Relaxed structures from a DFT study of these cases:
- Ga in place of one Ru atom in the top plane of the Al/Ru-terminated RuAl(110) surface
- Ga in place of one Ru atom 2.1 Å below the Al/Ru-terminated RuAl(110) surface
- Ga in place of one Ru atom 4.2 Å below the Al/Ru-terminated RuAl(110) surface

They can include metastable forms, forms that only their symmetry keeps from distorting, and reference structures, such as a clean host or a free molecule. Many lattices were held, and may come from another functional. Learned potentials proposed many of the starting structures, and made any amorphous part.

A slab (36 Al, 1 Ga and 35 Ru atoms), relaxed in rev-vdW-DF2 with the first 24 atoms held:
72
Lattice="8.9748 0 0 -2.9916 8.4615 0 0 0 24.1" pbc="T T F"
Ru 4.487 0 5.5
Al 1.994 0.705 5.5
Ru -0.499 1.41 5.5
Al 5.983 2.115 5.5
Ru 3.49 2.821 5.5
Al 0.997 3.526 5.5
Ru -1.496 4.231 5.5
Al 4.986 4.936 5.5
Ru 2.493 5.641 5.5
Al 0 6.346 5.5
Ru -2.493 7.051 5.5
Al 3.989 7.756 5.5
Al 0 0 7.615
Ru 6.482 0.705 7.615
Al 3.989 1.41 7.615
Ru 1.496 2.115 7.615
Al -0.997 2.821 7.615
Ru 5.485 3.526 7.615
Al 2.992 4.231 7.615
Ru 0.499 4.936 7.615
Al -1.994 5.641 7.615
Ru 4.487 6.346 7.615
Al 1.994 7.051 7.615
Ru -0.499 7.756 7.615
Al 1.994 0.705 9.706
Ru -0.498 1.412 9.722
Al 5.982 2.117 9.709
Ru 3.491 2.821 9.721
Al 0.998 3.528 9.723
Ru -1.496 4.229 9.719
Al 4.986 4.936 9.707
Ru 2.493 5.643 9.719
Al -0.002 6.344 9.723
Ru 6.481 7.051 9.721
Al 3.989 7.755 9.709
Ru 1.495 8.46 9.722
Ru 6.481 0.705 11.813
Al 3.995 1.417 11.843
Ru 1.499 2.095 11.837
Al -0.997 2.822 11.835
Ru 5.481 3.533 11.815
Al 2.987 4.226 11.838
Ru 0.498 4.936 11.848
Al -1.99 5.646 11.838
Ru 4.49 6.339 11.815
Al 1.994 7.05 11.835
Ru -0.502 7.777 11.837
Al 5.976 8.455 11.843
Ru -0.496 1.421 13.935
Al 5.974 2.106 13.908
Ru 3.484 2.827 13.942
Al 1.008 3.507 13.909
Al 4.986 4.936 13.938
Al -0.012 6.364 13.909
Ru -2.488 7.045 13.942
Al 3.997 7.765 13.908
Ru 1.492 8.451 13.935
Al 1.994 0.705 14.011
Ru -1.483 4.234 13.967
Ru 2.48 5.638 13.967
Ru 6.481 0.705 16.02
Al 7.93 2.751 16.035
Ru 5.495 3.462 16.023
Ru 4.476 6.411 16.023
Al 2.041 7.121 16.036
Al 0.053 0.04 16.057
Al 3.935 1.37 16.057
Ru 1.463 2.261 16.089
Al 3.116 4.247 16.051
Al 6.855 5.625 16.051
Ru -0.468 7.61 16.089
Ga 0.498 4.936 16.377

A slab (36 Al, 1 Ga and 35 Ru atoms), relaxed in rev-vdW-DF2 with the first 24 atoms held:
72
Lattice="8.9748 0 0 -2.9916 8.4615 0 0 0 24.1" pbc="T T F"
Ru 4.487 0 5.5
Al 1.994 0.705 5.5
Ru -0.499 1.41 5.5
Al 5.983 2.115 5.5
Ru 3.49 2.821 5.5
Al 0.997 3.526 5.5
Ru -1.496 4.231 5.5
Al 4.986 4.936 5.5
Ru 2.493 5.641 5.5
Al 0 6.346 5.5
Ru -2.493 7.051 5.5
Al 3.989 7.756 5.5
Al 0 0 7.615
Ru 6.482 0.705 7.615
Al 3.989 1.41 7.615
Ru 1.496 2.115 7.615
Al -0.997 2.821 7.615
Ru 5.485 3.526 7.615
Al 2.992 4.231 7.615
Ru 0.499 4.936 7.615
Al -1.994 5.641 7.615
Ru 4.487 6.346 7.615
Al 1.994 7.051 7.615
Ru -0.499 7.756 7.615
Ru 4.481 0.022 9.708
Al 1.984 0.699 9.715
Ru -0.499 1.41 9.722
Al 5.994 2.122 9.715
Ru 3.496 2.799 9.708
Al 0.999 3.528 9.714
Ru -1.49 4.234 9.724
Al 4.985 4.934 9.713
Ru 2.493 5.641 9.724
Al 0.001 6.348 9.713
Ru 6.476 7.048 9.724
Al 3.987 7.754 9.714
Al 0 0.002 11.843
Ru 6.482 0.7 11.832
Ru 1.496 2.121 11.832
Al -0.996 2.819 11.842
Ru 5.481 3.529 11.83
Al 3.008 4.187 11.768
Al -1.994 5.641 11.843
Al 1.979 7.095 11.768
Ru -0.494 7.753 11.83
Al 3.989 1.41 11.879
Ru 0.527 4.946 11.859
Ru 4.46 6.336 11.859
Al 2.012 0.699 13.921
Al 5.966 2.122 13.921
Al 0.968 3.438 13.942
Al 5.099 4.888 13.938
Al -0.113 6.394 13.938
Al 4.019 7.844 13.942
Ru -0.498 1.41 13.967
Ru 3.462 2.908 13.96
Ru -1.446 4.231 13.952
Ru 6.433 7.051 13.952
Ru 1.525 8.375 13.96
Ga 2.493 5.641 14.095
Ru 0.7 5.029 15.93
Ru 4.287 6.253 15.93
Ru 6.498 0.809 16.045
Al 3.989 1.41 16.027
Ru 1.481 2.012 16.045
Al -0.898 2.924 16.096
Ru 5.534 3.49 16.057
Al -1.994 5.641 16.065
Ru -0.547 7.792 16.058
Al 5.885 8.358 16.096
Al 3.035 4.021 16.324
Al 1.952 7.261 16.324

A slab (36 Al, 1 Ga and 35 Ru atoms), relaxed in rev-vdW-DF2 with the first 24 atoms held:
72
Lattice="8.9748 0 0 -2.9916 8.4615 0 0 0 24.1" pbc="T T F"
Ru 4.487 0 5.5
Al 1.994 0.705 5.5
Ru -0.499 1.41 5.5
Al 5.983 2.115 5.5
Ru 3.49 2.821 5.5
Al 0.997 3.526 5.5
Ru -1.496 4.231 5.5
Al 4.986 4.936 5.5
Ru 2.493 5.641 5.5
Al 0 6.346 5.5
Ru -2.493 7.051 5.5
Al 3.989 7.756 5.5
Al 0 0 7.615
Ru 6.482 0.705 7.615
Al 3.989 1.41 7.615
Ru 1.496 2.115 7.615
Al -0.997 2.821 7.615
Ru 5.485 3.526 7.615
Al 2.992 4.231 7.615
Ru 0.499 4.936 7.615
Al -1.994 5.641 7.615
Ru 4.487 6.346 7.615
Al 1.994 7.051 7.615
Ru -0.499 7.756 7.615
Al 5.965 2.164 9.645
Al 4.006 7.707 9.645
Al 1.994 0.705 9.716
Ru 3.493 2.821 9.724
Al 0.995 3.524 9.71
Ru 7.477 4.229 9.726
Al 4.986 4.936 9.738
Ru 2.495 5.642 9.726
Al 0.002 6.347 9.71
Ru 6.479 7.05 9.724
Ru 4.527 0.014 9.767
Ru 8.436 1.395 9.767
Al 3.869 1.452 11.842
Ru 1.456 2.127 11.835
Al -0.959 2.913 11.847
Al 3.001 4.232 11.847
Ru 0.498 4.936 11.846
Al 6.971 5.64 11.847
Al 1.955 6.958 11.847
Ru -0.459 7.745 11.835
Al -2.872 8.419 11.842
Ga 6.481 0.705 11.908
Ru 5.502 3.463 11.853
Ru 4.469 6.408 11.852
Ru 4.565 0.032 13.881
Al 1.994 0.705 13.938
Ru 8.398 1.377 13.881
Ru 3.485 2.822 13.955
Al 0.984 3.504 13.954
Ru -1.493 4.24 13.957
Al 4.986 4.936 13.961
Ru 2.49 5.631 13.957
Al 0.013 6.366 13.954
Ru -2.488 7.049 13.955
Al 5.953 2.208 14.077
Al 4.018 7.663 14.077
Ru 1.488 2.101 16.039
Ru 0.498 4.935 16.045
Ru -0.492 7.77 16.038
Ru 6.481 0.704 16.063
Al 3.993 1.413 16.058
Al -0.993 2.81 16.055
Ru 5.481 3.566 16.111
Al 2.972 4.211 16.076
Al -1.975 5.66 16.076
Ru 4.49 6.305 16.111
Al 1.989 7.06 16.055
Al 5.977 8.457 16.057
